Relaxed structures from a DFT study of NH2 on S's site in free-standing monolayer 2H-MoS2

They can include metastable forms and reference structures, such as a clean host or a free molecule. Learned potentials proposed many of the starting structures, and made any amorphous part.

A slab (H2Mo36NS71, net moment 1 μB), relaxed in HSE06:
110
Lattice="18.902 0 0 -9.451 16.3696 0 0 0 19" pbc="T T F"
S 15.692 1.787 7.546
S -1.577 4.615 7.546
S 6.296 1.819 7.641
S 9.441 1.816 7.627
S 12.577 1.81 7.607
S 7.865 4.55 7.64
S 11.011 4.55 7.619
S 14.161 4.556 7.596
S -3.155 7.301 7.607
S 0.015 7.276 7.635
S 9.441 7.281 7.638
S 12.591 7.287 7.619
S -4.728 10.014 7.627
S -1.568 10.008 7.63
S 1.584 10 7.647
S 11.019 10.011 7.64
S -6.303 12.736 7.641
S -3.148 12.733 7.634
S 0.006 12.729 7.638
S 3.158 12.726 7.647
S 4.733 15.447 7.635
S -4.725 15.46 7.64
S -1.575 15.457 7.634
S 1.575 15.452 7.63
S 0.006 1.815 7.654
S 3.14 1.824 7.664
S 1.588 4.51 7.665
S 4.72 4.547 7.657
S 3.153 7.262 7.66
S 6.295 7.276 7.653
S 4.73 10.001 7.658
S 7.873 10.008 7.653
S 6.314 12.737 7.66
S 9.449 12.737 7.657
S -7.885 15.466 7.664
S 7.915 15.467 7.665
Mo 17.248 2.774 9.011
Mo 14.161 2.725 9.133
Mo -3.156 5.471 9.133
Mo 0.024 0.02 9.233
Mo 9.453 -0.002 9.178
Mo 12.601 0.002 9.171
Mo 15.762 0.004 9.172
Mo 1.57 2.698 9.233
Mo 4.733 2.727 9.201
Mo 7.876 2.727 9.184
Mo 11.021 2.728 9.166
Mo 0.002 5.446 9.172
Mo 3.145 5.442 9.212
Mo 6.299 5.456 9.199
Mo 9.448 5.457 9.18
Mo 12.595 5.46 9.156
Mo -4.728 8.189 9.166
Mo -1.577 8.184 9.171
Mo 1.576 8.182 9.195
Mo 4.725 8.181 9.205
Mo 7.874 8.186 9.197
Mo 11.024 8.187 9.18
Mo -6.299 10.913 9.184
Mo -3.148 10.912 9.178
Mo 0.003 10.911 9.186
Mo 3.152 10.912 9.2
Mo 6.304 10.916 9.205
Mo 9.451 10.915 9.199
Mo -7.871 13.635 9.201
Mo -4.721 13.639 9.186
Mo -1.572 13.639 9.182
Mo 1.578 13.64 9.186
Mo 4.729 13.642 9.195
Mo 7.886 13.653 9.212
Mo -6.29 16.364 9.198
Mo -3.146 16.367 9.186
N 0.306 1.642 10.637
S 6.315 1.813 10.737
S 9.458 1.819 10.724
S 12.608 1.828 10.707
S 15.778 1.847 10.666
S -1.586 4.511 10.666
S 7.883 4.544 10.735
S 11.033 4.547 10.715
S 14.18 4.545 10.682
S -3.155 7.266 10.707
S -0.011 7.264 10.724
S 6.304 7.273 10.749
S 9.457 7.272 10.733
S 12.605 7.27 10.715
S -4.722 9.998 10.724
S -1.577 9.996 10.726
S 1.571 10.002 10.742
S 7.879 10.002 10.749
S 11.033 9.999 10.735
S -6.289 12.723 10.737
S -3.144 12.726 10.73
S 0.001 12.731 10.732
S 3.15 12.736 10.742
S -4.712 15.452 10.739
S -1.567 15.458 10.73
S 1.581 15.466 10.726
S 4.73 15.476 10.724
S 3.182 1.81 10.753
S 1.548 4.531 10.752
S 4.731 4.543 10.753
S 3.144 7.271 10.751
S 4.725 10.004 10.751
S 6.301 12.74 10.751
S 9.457 12.729 10.753
S -7.852 15.437 10.753
S 7.876 15.492 10.752
H -0.508 2.111 11.022
H 0.829 1.34 11.454

A slab (H2Mo36NS71, charge -1), relaxed in r2SCAN+rVV10:
110
Lattice="19.0338 0 0 -9.5169 16.4837 0 0 0 19" pbc="T T F"
S 3.241 1.8 7.485
S 1.592 4.65 7.487
S 4.781 4.591 7.541
S -0.02 1.82 7.606
S 6.375 1.823 7.557
S 9.529 1.827 7.587
S 12.693 1.828 7.605
S 15.873 1.828 7.636
S -1.594 4.529 7.633
S 7.951 4.582 7.577
S 11.119 4.581 7.606
S 14.289 4.574 7.626
S -3.17 7.302 7.629
S -0.013 7.33 7.584
S 6.358 7.342 7.578
S 9.531 7.335 7.603
S 12.699 7.326 7.622
S 3.18 7.354 7.557
S -4.763 10.071 7.625
S -1.596 10.068 7.609
S 1.58 10.08 7.587
S 4.762 10.085 7.588
S 7.941 10.086 7.607
S 11.108 10.082 7.623
S -6.364 12.835 7.629
S -3.18 12.813 7.608
S -0.006 12.816 7.596
S 3.169 12.821 7.595
S 6.345 12.826 7.606
S 9.52 12.835 7.627
S -7.978 15.587 7.634
S -4.758 15.552 7.582
S -1.581 15.557 7.586
S 1.586 15.563 7.595
S 4.756 15.565 7.606
S 7.937 15.58 7.638
Mo 1.659 2.783 8.926
Mo 3.18 0.022 9.119
Mo 6.348 0 9.129
Mo 4.775 2.745 9.083
Mo 7.936 2.746 9.131
Mo 0.021 5.486 9.122
Mo 3.179 5.508 9.083
Mo 6.353 5.499 9.117
Mo 1.589 8.242 9.13
Mo 4.76 8.246 9.132
Mo 3.169 10.987 9.146
Mo -0.002 16.48 9.145
Mo 18.991 0.047 9.226
Mo 11.102 2.743 9.155
Mo 14.262 2.741 9.175
Mo 17.463 2.688 9.224
Mo 9.523 5.495 9.15
Mo 12.696 5.491 9.175
Mo 15.874 5.469 9.19
Mo -4.752 8.236 9.18
Mo -1.58 8.237 9.163
Mo 7.935 8.246 9.151
Mo 11.108 8.244 9.172
Mo -6.346 10.997 9.18
Mo -3.172 10.988 9.171
Mo -0.002 10.986 9.153
Mo 6.34 10.99 9.156
Mo 9.518 10.997 9.175
Mo -4.758 13.743 9.163
Mo -1.588 13.734 9.153
Mo 1.58 13.732 9.151
Mo 4.749 13.732 9.159
Mo 7.919 13.728 9.176
Mo -7.946 13.761 9.191
Mo 3.164 16.476 9.159
Mo 6.323 16.471 9.178
S 3.119 1.873 10.617
S 1.597 4.506 10.616
S 4.751 4.574 10.642
N -0.388 1.611 10.701
S 6.331 1.838 10.674
S 9.505 1.829 10.699
S 12.669 1.821 10.72
S 15.818 1.818 10.739
S -1.531 4.556 10.732
S 7.921 4.577 10.687
S 11.097 4.573 10.714
S 14.276 4.569 10.737
S -3.156 7.315 10.73
S 0.021 7.306 10.691
S 3.172 7.308 10.675
S 6.339 7.318 10.688
S 9.512 7.323 10.712
S 12.691 7.323 10.731
S -4.755 10.075 10.731
S -1.578 10.07 10.719
S 1.588 10.062 10.699
S 4.751 10.063 10.7
S 7.923 10.07 10.715
S 11.102 10.076 10.731
S -6.345 12.841 10.73
S -3.17 12.828 10.719
S -0.003 12.818 10.708
S 3.161 12.811 10.708
S 6.326 12.808 10.721
S 9.51 12.827 10.738
S 7.898 15.539 10.74
S -7.92 15.63 10.731
S -4.763 15.595 10.689
S -1.594 15.574 10.698
S 1.573 15.562 10.707
S 4.735 15.554 10.724
H 0.436 2.088 11.044
H 18.108 1.306 11.515

A slab (H2Mo36NS71, charge -1), relaxed in r2SCAN+rVV10:
110
Lattice="19.0338 0 0 -9.5169 16.4837 0 0 0 19" pbc="T T F"
S -0.011 1.824 7.357
S -1.595 4.585 7.449
S 1.589 4.583 7.446
S 6.311 12.796 7.423
S 9.545 12.798 7.421
S 3.173 1.83 7.454
S 6.343 1.831 7.493
S 9.522 1.829 7.504
S 12.696 1.826 7.501
S 15.859 1.814 7.487
S 4.758 4.575 7.481
S 7.932 4.573 7.495
S 11.106 4.573 7.499
S 14.274 4.581 7.484
S -3.174 7.326 7.484
S -0.003 7.336 7.468
S 3.17 7.321 7.478
S 6.342 7.318 7.483
S 9.521 7.318 7.487
S 12.692 7.325 7.49
S -4.755 10.073 7.488
S -1.588 10.078 7.488
S 1.581 10.076 7.482
S 4.747 10.062 7.472
S 7.931 10.062 7.465
S 11.114 10.064 7.473
S -6.345 12.823 7.479
S -3.171 12.822 7.493
S 0 12.824 7.496
S 3.168 12.824 7.485
S -7.949 15.57 7.469
S -4.759 15.565 7.481
S -1.581 15.568 7.499
S 1.602 15.571 7.508
S 4.782 15.581 7.509
S 7.926 15.594 7.478
Mo 7.926 13.71 8.894
Mo 3.158 0.007 9.018
Mo 6.338 -0.001 9.045
Mo -0.02 0.071 9.018
Mo -1.543 2.741 8.978
Mo 1.541 2.73 8.967
Mo 4.738 2.745 9.033
Mo 14.287 2.76 9.04
Mo -3.163 5.488 9.032
Mo -0.001 5.491 9.007
Mo 3.161 5.483 9.026
Mo 6.339 5.49 9.042
Mo 9.518 5.493 9.05
Mo 12.695 5.497 9.048
Mo -4.756 8.241 9.044
Mo -1.585 8.24 9.036
Mo 1.583 8.238 9.032
Mo 4.754 8.237 9.035
Mo 7.93 8.239 9.032
Mo 11.105 8.243 9.041
Mo -6.346 10.991 9.036
Mo -3.173 10.989 9.046
Mo -0.001 10.987 9.045
Mo 3.171 10.986 9.035
Mo 6.34 10.987 9.01
Mo 9.522 10.99 9.009
Mo -4.765 13.736 9.04
Mo 4.775 13.724 9.028
Mo 11.083 13.739 9.015
Mo 9.522 -0.002 9.058
Mo 12.708 0.004 9.064
Mo 15.911 0.014 9.098
Mo 7.927 2.745 9.053
Mo 11.111 2.745 9.058
Mo -1.587 13.735 9.052
Mo 1.59 13.732 9.052
N 0.002 1.862 10.073
S 6.397 12.85 10.55
S 9.469 12.858 10.542
S 3.105 1.836 10.565
S 6.322 1.832 10.598
S 9.517 1.831 10.611
S 12.712 1.839 10.611
S 15.916 1.88 10.589
S -1.554 4.543 10.567
S 1.556 4.534 10.559
S 4.741 4.573 10.59
S 7.925 4.58 10.604
S 11.108 4.582 10.606
S 14.289 4.587 10.6
S -3.164 7.317 10.593
S 0.001 7.31 10.58
S 3.164 7.314 10.586
S 6.342 7.328 10.592
S 9.514 7.332 10.596
S 12.691 7.331 10.601
S -4.763 10.076 10.598
S -1.586 10.067 10.598
S 1.589 10.066 10.592
S 4.766 10.078 10.585
S 7.931 10.086 10.567
S 11.093 10.087 10.588
S -6.37 12.832 10.584
S -3.181 12.821 10.603
S 0.001 12.815 10.606
S 3.191 12.815 10.592
S 4.779 15.549 10.611
S -7.956 15.605 10.569
S -4.781 15.574 10.588
S -1.592 15.568 10.606
S 1.597 15.564 10.611
S 8.008 15.833 10.82
H -0.012 1.876 11.093
H 17.609 0.501 11.643

A slab (H2Mo36NS71, charge -1), relaxed in HSE06:
110
Lattice="18.902 0 0 -9.451 16.3696 0 0 0 19" pbc="T T F"
S 3.225 1.779 7.494
S 1.577 4.629 7.495
S -0.023 1.806 7.618
S 6.332 1.809 7.566
S 9.464 1.815 7.596
S 12.606 1.816 7.615
S 15.764 1.817 7.648
S -1.584 4.496 7.647
S 11.042 4.55 7.615
S 14.19 4.543 7.637
S 4.747 4.56 7.55
S 7.897 4.551 7.586
S -3.149 7.252 7.64
S -0.014 7.282 7.596
S 3.157 7.306 7.566
S 6.314 7.292 7.586
S 9.466 7.284 7.612
S 12.611 7.276 7.632
S -4.73 10.001 7.635
S -1.585 9.999 7.619
S 1.568 10.012 7.597
S 4.729 10.016 7.597
S 7.886 10.017 7.615
S 11.031 10.012 7.632
S -6.32 12.745 7.639
S -3.158 12.724 7.619
S -0.006 12.727 7.607
S 3.146 12.733 7.604
S 6.301 12.737 7.615
S 9.454 12.746 7.637
S -4.725 15.443 7.594
S -1.57 15.449 7.596
S -7.925 15.479 7.647
S 1.575 15.455 7.604
S 4.722 15.458 7.616
S 7.88 15.472 7.649
Mo 1.651 2.768 8.921
Mo 3.158 0.017 9.124
Mo 6.305 0 9.131
Mo 4.744 2.726 9.083
Mo 7.882 2.727 9.131
Mo 0.017 5.453 9.126
Mo 3.158 5.473 9.083
Mo 6.309 5.461 9.117
Mo 1.578 8.187 9.132
Mo 4.727 8.19 9.132
Mo 3.147 10.912 9.147
Mo -0.002 16.366 9.146
Mo 18.855 0.04 9.23
Mo 11.025 2.724 9.156
Mo 14.163 2.723 9.177
Mo 17.337 2.669 9.23
Mo 15.763 5.433 9.193
Mo 9.457 5.458 9.151
Mo 12.608 5.454 9.176
Mo -4.72 8.18 9.183
Mo -1.57 8.181 9.166
Mo 7.88 8.189 9.151
Mo 11.03 8.187 9.173
Mo -6.302 10.92 9.182
Mo -3.15 10.913 9.173
Mo -0.002 10.911 9.156
Mo 6.297 10.913 9.157
Mo 9.452 10.92 9.177
Mo -4.725 13.647 9.166
Mo -1.577 13.639 9.155
Mo 1.569 13.637 9.153
Mo 4.715 13.637 9.16
Mo 7.865 13.633 9.178
Mo -7.89 13.664 9.193
Mo 3.141 16.363 9.16
Mo 6.278 16.356 9.18
S 3.1 1.863 10.608
S 1.589 4.477 10.607
S 4.718 4.542 10.633
N -0.392 1.594 10.692
S 6.287 1.827 10.667
S 9.439 1.817 10.692
S 12.581 1.809 10.712
S 15.704 1.804 10.735
S -1.521 4.529 10.725
S 7.866 4.546 10.679
S 11.019 4.542 10.707
S 14.175 4.539 10.732
S -3.135 7.267 10.725
S 0.021 7.259 10.686
S 3.151 7.258 10.667
S 6.294 7.267 10.679
S 9.445 7.272 10.705
S 12.602 7.273 10.725
S -4.722 10.006 10.726
S -1.567 10.001 10.714
S 1.577 9.993 10.692
S 4.718 9.994 10.693
S 7.868 10 10.708
S 11.025 10.006 10.725
S -3.148 12.74 10.713
S -0.003 12.73 10.702
S 3.139 12.723 10.701
S 6.282 12.719 10.713
S 9.444 12.736 10.732
S -6.3 12.75 10.725
S 4.701 15.446 10.718
S 7.839 15.427 10.735
S -7.863 15.518 10.724
S -4.728 15.487 10.685
S -1.582 15.467 10.692
S 1.562 15.455 10.701
H 0.432 2.068 11.027
H 17.98 1.289 11.506

A slab (H2Mo36NS71, charge -1), relaxed in HSE06:
110
Lattice="18.902 0 0 -9.451 16.3696 0 0 0 19" pbc="T T F"
S -0.011 1.811 7.366
S -1.584 4.553 7.447
S 1.577 4.55 7.444
S 6.257 12.706 7.411
S 9.487 12.709 7.409
S 3.149 1.818 7.453
S 6.299 1.818 7.487
S 9.456 1.817 7.498
S 12.608 1.813 7.498
S 15.751 1.802 7.488
S 4.725 4.543 7.475
S 7.877 4.541 7.488
S 11.029 4.541 7.492
S 14.175 4.549 7.479
S -3.152 7.276 7.477
S -0.003 7.286 7.462
S 3.147 7.27 7.471
S 6.297 7.267 7.474
S 9.455 7.268 7.478
S 12.605 7.274 7.481
S -4.722 10.004 7.48
S -1.577 10.009 7.481
S 1.569 10.006 7.475
S 4.712 9.992 7.462
S 7.876 9.992 7.454
S 11.038 9.994 7.463
S -6.299 12.736 7.472
S -3.148 12.735 7.487
S 0 12.737 7.49
S 3.144 12.737 7.479
S -7.896 15.466 7.47
S -4.726 15.459 7.477
S -1.569 15.462 7.494
S 1.592 15.465 7.504
S 4.752 15.476 7.51
S 7.871 15.492 7.479
Mo 7.87 13.61 8.869
Mo 3.138 0.007 9.009
Mo 6.295 0 9.032
Mo 9.456 0 9.045
Mo -0.018 0.073 9.017
Mo -1.533 2.726 8.973
Mo 1.531 2.713 8.961
Mo 4.707 2.727 9.021
Mo 7.872 2.727 9.039
Mo 11.033 2.728 9.044
Mo 14.186 2.742 9.029
Mo 3.14 5.446 9.013
Mo -3.142 5.452 9.019
Mo -0.002 5.456 8.995
Mo 6.296 5.453 9.027
Mo 9.452 5.455 9.033
Mo 12.606 5.46 9.032
Mo -4.723 8.185 9.028
Mo -1.575 8.184 9.021
Mo 1.572 8.182 9.017
Mo 4.72 8.18 9.018
Mo 7.875 8.182 9.014
Mo 11.028 8.187 9.023
Mo -6.302 10.915 9.019
Mo -3.151 10.914 9.031
Mo -0.001 10.912 9.03
Mo 3.148 10.91 9.019
Mo 6.295 10.91 8.99
Mo 9.456 10.913 8.989
Mo -4.731 13.642 9.027
Mo -1.576 13.642 9.038
Mo 1.578 13.639 9.039
Mo 4.737 13.629 9.014
Mo 11.011 13.644 9.001
Mo 12.619 0.005 9.053
Mo 15.798 0.02 9.092
N 0.003 1.853 10.063
S 3.089 1.824 10.548
S -1.545 4.521 10.549
S 1.548 4.508 10.54
S 7.876 10.017 10.54
S 6.355 12.759 10.522
S 9.399 12.768 10.515
S 6.28 1.82 10.577
S 9.451 1.82 10.589
S 12.621 1.828 10.592
S 15.798 1.873 10.571
S 4.71 4.544 10.568
S 7.87 4.55 10.58
S 11.03 4.553 10.583
S 14.188 4.558 10.577
S -3.143 7.269 10.57
S 0.001 7.263 10.558
S 3.143 7.265 10.563
S 6.298 7.279 10.567
S 9.448 7.283 10.57
S 12.602 7.282 10.576
S -4.731 10.007 10.573
S -1.575 9.999 10.575
S 1.578 9.998 10.569
S 4.733 10.009 10.559
S 11.015 10.018 10.562
S -6.324 12.741 10.561
S -3.159 12.732 10.58
S 0.001 12.727 10.584
S 3.167 12.725 10.569
S 4.744 15.438 10.591
S -7.895 15.489 10.55
S -4.745 15.466 10.568
S -1.581 15.461 10.585
S 1.585 15.457 10.59
S 7.952 15.735 10.82
H -0.002 1.875 11.077
H 17.472 0.505 11.634

A slab (H2Mo36NS71, charge -2, net moment 1 μB), relaxed in r2SCAN+rVV10:
110
Lattice="19.0338 0 0 -9.5169 16.4837 0 0 0 19" pbc="T T F"
S 3.238 1.802 7.485
S 1.593 4.647 7.485
S 4.779 4.59 7.545
S -0.02 1.82 7.6
S 6.373 1.824 7.56
S 9.527 1.828 7.594
S 12.695 1.828 7.611
S 15.876 1.83 7.641
S -1.592 4.527 7.636
S 7.951 4.582 7.583
S 11.119 4.582 7.612
S 14.289 4.574 7.631
S -3.17 7.302 7.633
S -0.014 7.329 7.588
S 6.358 7.341 7.583
S 9.531 7.333 7.61
S 12.701 7.325 7.629
S 3.181 7.352 7.561
S -4.763 10.07 7.631
S -1.595 10.067 7.614
S 1.579 10.08 7.591
S 4.761 10.082 7.594
S 7.942 10.085 7.613
S 11.109 10.083 7.629
S -6.364 12.834 7.633
S -3.181 12.814 7.614
S -0.007 12.815 7.603
S 3.171 12.821 7.601
S 6.345 12.826 7.611
S 9.52 12.834 7.631
S -7.978 15.588 7.636
S -4.761 15.553 7.587
S -1.582 15.557 7.591
S 1.586 15.565 7.601
S 4.756 15.566 7.611
S 7.938 15.58 7.641
Mo 1.653 2.783 8.926
Mo 3.178 0.027 9.119
Mo 6.345 0.002 9.131
Mo 4.771 2.743 9.084
Mo 7.932 2.747 9.134
Mo 0.026 5.483 9.12
Mo 3.176 5.505 9.084
Mo 6.352 5.498 9.12
Mo 1.59 8.239 9.132
Mo 4.759 8.242 9.134
Mo 3.168 10.986 9.148
Mo -0.004 16.48 9.148
Mo 18.992 0.055 9.225
Mo 11.102 2.743 9.159
Mo 14.264 2.742 9.178
Mo 17.473 2.684 9.224
Mo -3.157 5.469 9.193
Mo 9.522 5.494 9.154
Mo 12.697 5.49 9.178
Mo -4.75 8.236 9.184
Mo -1.581 8.234 9.166
Mo 7.933 8.245 9.154
Mo 11.108 8.244 9.176
Mo -6.344 10.998 9.184
Mo -3.172 10.988 9.175
Mo -0.002 10.985 9.156
Mo 6.341 10.989 9.159
Mo 9.518 10.997 9.179
Mo -4.761 13.743 9.166
Mo -1.589 13.735 9.156
Mo 1.58 13.732 9.154
Mo 4.751 13.732 9.162
Mo 7.921 13.728 9.178
Mo -7.945 13.762 9.193
Mo 3.166 16.478 9.162
Mo 6.327 16.473 9.18
S 3.115 1.874 10.618
S 1.595 4.504 10.618
S 4.748 4.572 10.641
N -0.385 1.609 10.705
S 6.327 1.84 10.674
S 9.503 1.829 10.7
S 12.672 1.821 10.721
S 15.823 1.82 10.738
S -1.526 4.553 10.73
S 7.921 4.576 10.689
S 11.097 4.574 10.716
S 14.278 4.568 10.739
S -3.154 7.315 10.732
S 0.022 7.302 10.689
S 3.172 7.304 10.675
S 6.338 7.317 10.689
S 9.51 7.321 10.713
S 12.693 7.322 10.732
S -4.754 10.075 10.733
S -1.577 10.067 10.72
S 1.588 10.06 10.699
S 4.75 10.06 10.7
S 7.924 10.069 10.716
S 11.102 10.077 10.732
S -6.345 12.841 10.731
S -3.172 12.83 10.72
S -0.005 12.817 10.709
S 3.163 12.81 10.708
S 6.328 12.809 10.721
S 9.51 12.827 10.739
S 7.903 15.54 10.738
S -7.922 15.633 10.73
S -4.767 15.597 10.689
S -1.596 15.575 10.699
S 1.573 15.564 10.707
S 4.737 15.555 10.725
H 0.438 2.084 11.051
H 18.109 1.298 11.515

A slab (H2Mo36NS71, charge -2, net moment 3 μB), relaxed in r2SCAN+rVV10:
110
Lattice="19.0338 0 0 -9.5169 16.4837 0 0 0 19" pbc="T T F"
S 3.236 1.805 7.547
S 1.595 4.648 7.547
S 6.372 1.825 7.617
S 9.528 1.83 7.642
S 4.778 4.59 7.605
S 7.948 4.583 7.634
S -0.012 7.329 7.642
S 6.357 7.339 7.633
S 3.18 7.354 7.617
S 1.581 10.079 7.643
S 4.763 10.084 7.642
S 3.171 12.823 7.648
S -4.762 15.556 7.643
S -1.584 15.561 7.643
S 1.587 15.566 7.648
S 0.001 1.832 7.658
S 12.694 1.833 7.654
S 15.868 1.836 7.67
S -1.598 4.545 7.666
S 11.115 4.583 7.655
S 14.281 4.58 7.669
S -3.173 7.313 7.671
S 9.529 7.333 7.654
S 12.696 7.328 7.668
S -4.761 10.072 7.671
S -1.594 10.071 7.659
S 7.94 10.081 7.655
S 11.108 10.078 7.668
S -6.357 12.826 7.671
S -3.178 12.815 7.659
S -0.004 12.818 7.651
S 6.348 12.824 7.654
S 9.52 12.825 7.669
S -7.966 15.575 7.666
S 4.758 15.568 7.653
S 7.937 15.571 7.669
Mo 1.674 2.798 9.015
Mo 4.774 2.746 9.145
Mo 3.179 5.509 9.145
Mo 3.162 0.011 9.177
Mo 6.345 0.003 9.184
Mo 9.516 -0.001 9.195
Mo 12.687 -0.002 9.203
Mo 19.013 0.021 9.235
Mo 7.936 2.748 9.183
Mo 11.104 2.747 9.202
Mo 14.27 2.747 9.215
Mo 17.456 2.719 9.235
Mo -3.162 5.479 9.225
Mo 0.004 5.481 9.177
Mo 6.351 5.498 9.173
Mo 9.521 5.496 9.199
Mo 12.693 5.495 9.217
Mo -4.755 8.24 9.222
Mo -1.584 8.238 9.209
Mo 1.589 8.241 9.184
Mo 4.762 8.246 9.183
Mo 7.934 8.245 9.199
Mo 11.107 8.244 9.216
Mo -6.345 10.993 9.222
Mo -3.173 10.989 9.216
Mo -0.001 10.987 9.203
Mo 3.171 10.988 9.195
Mo 6.345 10.99 9.202
Mo 9.519 10.992 9.217
Mo -4.761 13.74 9.209
Mo -1.588 13.737 9.203
Mo 1.584 13.735 9.2
Mo 4.756 13.736 9.203
Mo 7.927 13.732 9.215
Mo -7.939 13.753 9.225
Mo 6.337 16.479 9.211
N -0.295 1.661 10.637
S 6.336 1.841 10.725
S 9.51 1.832 10.745
S 3.142 1.859 10.68
S 1.594 4.539 10.68
S 4.754 4.577 10.7
S 7.924 4.579 10.736
S 0.014 7.309 10.738
S 3.176 7.314 10.725
S 6.341 7.321 10.736
S 1.589 10.065 10.745
S 4.756 10.067 10.745
S -4.766 15.589 10.738
S -1.592 15.575 10.745
S 12.678 1.827 10.758
S 15.84 1.827 10.767
S -1.551 4.557 10.764
S 11.098 4.577 10.757
S 14.276 4.575 10.771
S -3.162 7.319 10.769
S 9.513 7.324 10.756
S 12.69 7.325 10.77
S -4.756 10.075 10.772
S -1.58 10.07 10.761
S 7.927 10.07 10.757
S 11.102 10.074 10.77
S -6.345 12.833 10.769
S -3.172 12.828 10.761
S -0.001 12.82 10.753
S 3.168 12.816 10.751
S 6.335 12.814 10.758
S 9.514 12.823 10.771
S -7.932 15.61 10.764
S 1.58 15.567 10.751
S 4.749 15.563 10.759
S 7.916 15.552 10.766
H 0.523 2.131 11.019
H 18.211 1.357 11.453

A slab (H2Mo36NS71, charge +1), relaxed in HSE06:
110
Lattice="18.902 0 0 -9.451 16.3696 0 0 0 19" pbc="T T F"
S 0.007 1.815 7.645
S 3.149 1.828 7.668
S 6.302 1.821 7.668
S 9.456 1.82 7.667
S 12.609 1.823 7.668
S 15.761 1.837 7.658
S -1.586 4.529 7.659
S 1.588 4.527 7.666
S 4.731 4.546 7.672
S 7.879 4.548 7.67
S 11.029 4.548 7.67
S 14.177 4.547 7.67
S -3.151 7.266 7.669
S 0.005 7.265 7.663
S 3.158 7.265 7.67
S 6.306 7.273 7.671
S 9.454 7.274 7.671
S 12.602 7.273 7.67
S -4.724 9.999 7.668
S -1.572 9.996 7.665
S 1.583 9.997 7.665
S 4.734 9.999 7.67
S 7.881 10 7.672
S 11.027 10 7.671
S -6.302 12.729 7.669
S -3.148 12.728 7.665
S 0.006 12.728 7.663
S 3.16 12.729 7.665
S 6.313 12.73 7.67
S 9.455 12.727 7.672
S -7.884 15.457 7.669
S -4.725 15.46 7.664
S -1.571 15.46 7.664
S 1.583 15.46 7.664
S 4.738 15.461 7.663
S 7.899 15.46 7.666
Mo 0.002 0.017 9.212
Mo 3.148 0.001 9.211
Mo 6.302 0 9.213
Mo 9.457 -0.001 9.212
Mo 12.612 0.001 9.211
Mo 15.772 0.008 9.205
Mo -1.557 2.717 9.187
Mo 1.563 2.718 9.212
Mo 4.728 2.729 9.219
Mo 7.88 2.727 9.216
Mo 11.032 2.728 9.216
Mo 14.185 2.731 9.22
Mo 0.003 5.435 9.206
Mo 3.151 5.446 9.222
Mo 15.753 5.448 9.221
Mo 6.305 5.455 9.221
Mo 9.454 5.455 9.219
Mo 12.604 5.455 9.22
Mo -4.723 8.18 9.217
Mo -1.571 8.175 9.212
Mo 1.58 8.175 9.213
Mo 4.73 8.179 9.219
Mo 7.88 8.183 9.221
Mo 11.029 8.183 9.22
Mo -6.298 10.91 9.217
Mo -3.147 10.908 9.213
Mo 0.005 10.907 9.211
Mo 3.157 10.909 9.214
Mo 6.307 10.912 9.219
Mo 9.454 10.91 9.221
Mo -7.876 13.639 9.22
Mo -4.724 13.64 9.213
Mo -1.571 13.639 9.211
Mo 1.583 13.639 9.21
Mo 4.737 13.642 9.213
Mo 7.886 13.646 9.222
N 0.145 1.737 10.518
S 3.149 1.817 10.761
S 6.306 1.816 10.763
S 9.456 1.816 10.762
S 12.606 1.816 10.763
S 15.771 1.814 10.751
S -1.562 4.533 10.751
S 1.568 4.526 10.764
S 4.731 4.545 10.77
S 7.88 4.544 10.768
S 11.028 4.545 10.768
S 14.176 4.547 10.771
S -3.146 7.272 10.764
S 0.004 7.26 10.756
S 3.152 7.269 10.766
S 6.304 7.273 10.769
S 9.454 7.273 10.769
S 12.604 7.274 10.768
S -4.721 10.001 10.764
S -1.569 9.997 10.759
S 1.579 9.997 10.76
S 4.729 10.001 10.765
S 7.879 10.001 10.77
S 11.031 10.001 10.768
S -6.296 12.729 10.764
S -3.146 12.729 10.759
S 0.006 12.728 10.757
S 3.158 12.731 10.759
S 6.307 12.733 10.766
S 9.455 12.728 10.77
S -7.875 15.463 10.761
S -4.725 15.46 10.759
S -1.571 15.458 10.759
S 1.584 15.458 10.758
S 4.741 15.465 10.756
S 7.89 15.477 10.764
H -0.648 2.204 11.013
H 0.647 1.44 11.355
